Relaxed surfaces of Hf5Mg3N8 (R-3m)

Miller indices refer to the conventional cell with roughly a = 6.4 Å, c = 15.6 Å. A slab's termination, or an adsorbate's site, needn't be the most stable one. Unless it was free, the lattice is the bulk crystal's, which may come from another functional.

A (01-12) slab (15 Hf, 9 Mg and 24 N atoms), relaxed in r2SCAN with the first 16 atoms held:
48
Lattice="6.3278 0 0 0 6.3409 0 0 0 26.2455" pbc="T T F"
Hf 3.138 0 11.99
Hf 6.302 0 11.99
N 1.563 1.576 12.002
N 4.713 1.576 11.979
Hf 3.138 3.17 11.99
Mg 6.302 3.17 11.99
N 1.563 4.764 12.002
N 4.713 4.764 11.979
N 3.08 0 14.193
N 6.311 0 14.229
Hf 1.549 1.585 14.23
Mg 4.713 1.585 14.23
N 3.115 3.17 14.231
Hf 1.549 4.756 14.23
Mg 4.713 4.756 14.23
N 0.019 3.17 14.266
N 1.541 1.611 7.481
N 4.752 1.605 7.514
N 1.541 4.73 7.481
N 4.752 4.735 7.514
Hf 0.007 0 7.621
Mg 3.108 0 7.578
Hf 0 3.17 7.614
Hf 3.118 3.17 7.614
N 6.316 0 9.701
N 3.131 3.17 9.693
N 6.268 3.17 9.682
N 3.179 0 9.784
Mg 1.562 1.578 9.779
Hf 4.702 1.57 9.778
Mg 1.562 4.762 9.779
Hf 4.702 4.771 9.778
Hf 0.004 0 16.449
Hf 3.095 3.17 16.442
Mg 3.128 0 16.46
N 1.547 1.591 16.459
N 4.712 1.586 16.542
Hf 6.31 3.17 16.481
N 1.547 4.75 16.459
N 4.712 4.754 16.542
Hf 4.675 1.564 18.647
Hf 4.675 4.777 18.647
N 6.226 0 18.664
Mg 1.564 1.555 18.684
N 3.187 3.17 18.663
N 6.214 3.17 18.667
Mg 1.564 4.786 18.684
N 3.197 0 18.766
